Relaxed surfaces of CoAl (Pm-3m)

Miller indices refer to the conventional cell with roughly a = 2.8 Å. A slab's termination, or an adsorbate's site, needn't be the most stable one. Unless it was free, the lattice is the bulk crystal's, which may come from another functional.

A (110) slab (4 Al and 4 Co atoms), relaxed in PBE:
8
Lattice="2.8519 0 0 0 4.0331 0 0 0 20.0697" pbc="T T F"
Al 1.426 2.017 6.916
Co 0 0 7.087
Al 1.426 0 9.025
Co 0 2.017 9.04
Co 0 0 11.03
Al 1.426 2.017 11.045
Co 0 2.017 12.983
Al 1.426 0 13.154

A (110) slab with Cl added as an adsorbate (16 Al, 1 Cl and 16 Co atoms), relaxed in PBE with the first 16 atoms held:
33
Lattice="5.7038 4.0331 0 -5.7038 4.0331 0 0 0 20.0697" pbc="T T F"
Al -1.426 2.017 5.666
Al 1.426 2.017 5.666
Al -1.426 6.05 5.666
Al 1.426 6.05 5.666
Co 0 0 5.837
Co -2.852 4.033 5.837
Co 0 4.033 5.837
Co 2.852 4.033 5.837
Co -2.852 2.017 7.79
Co 0 2.017 7.79
Co 2.852 2.017 7.79
Al -4.278 4.033 7.775
Al -1.426 4.033 7.775
Al 1.426 4.033 7.775
Al 4.278 4.033 7.775
Co 0 6.05 7.79
Co 0.006 0.008 9.793
Al -1.411 2.02 9.799
Al 1.426 2.022 9.797
Co -2.858 4.041 9.793
Co -0.01 4.03 9.779
Co 2.862 4.03 9.779
Al 1.426 6.048 9.775
Al -1.44 6.053 9.799
Co -2.824 2.045 11.715
Co -0.028 6.079 11.715
Co 0.058 2.092 11.803
Co 2.794 2.092 11.803
Al 1.426 4.151 11.823
Al -4.278 3.952 11.872
Al -1.43 4.064 11.885
Al 4.282 4.064 11.885
Cl 1.426 1.579 13.628

A (110) slab with Cl added as an adsorbate (16 Al, 1 Cl and 16 Co atoms), relaxed in PBE with the first 16 atoms held:
33
Lattice="5.7038 4.0331 0 -5.7038 4.0331 0 0 0 20.0697" pbc="T T F"
Al -1.426 2.017 5.666
Al 1.426 2.017 5.666
Al -1.426 6.05 5.666
Al 1.426 6.05 5.666
Co 0 0 5.837
Co -2.852 4.033 5.837
Co 0 4.033 5.837
Co 2.852 4.033 5.837
Co -2.852 2.017 7.79
Co 0 2.017 7.79
Co 2.852 2.017 7.79
Al -4.278 4.033 7.775
Al -1.426 4.033 7.775
Al 1.426 4.033 7.775
Al 4.278 4.033 7.775
Co 0 6.05 7.79
Co 0 0.011 9.812
Al -1.427 2.021 9.8
Al 1.427 2.021 9.8
Co -2.856 4.042 9.779
Co 0 4.013 9.788
Co 2.856 4.042 9.779
Al -1.421 6.051 9.777
Al 1.421 6.051 9.777
Co -2.879 2.052 11.714
Co 2.879 2.052 11.714
Co 0 6.063 11.707
Co 0 2.107 11.773
Al -4.273 4.047 11.896
Al 4.273 4.047 11.896
Al -1.438 4.076 11.88
Al 1.438 4.076 11.88
Cl 0 1.009 13.785
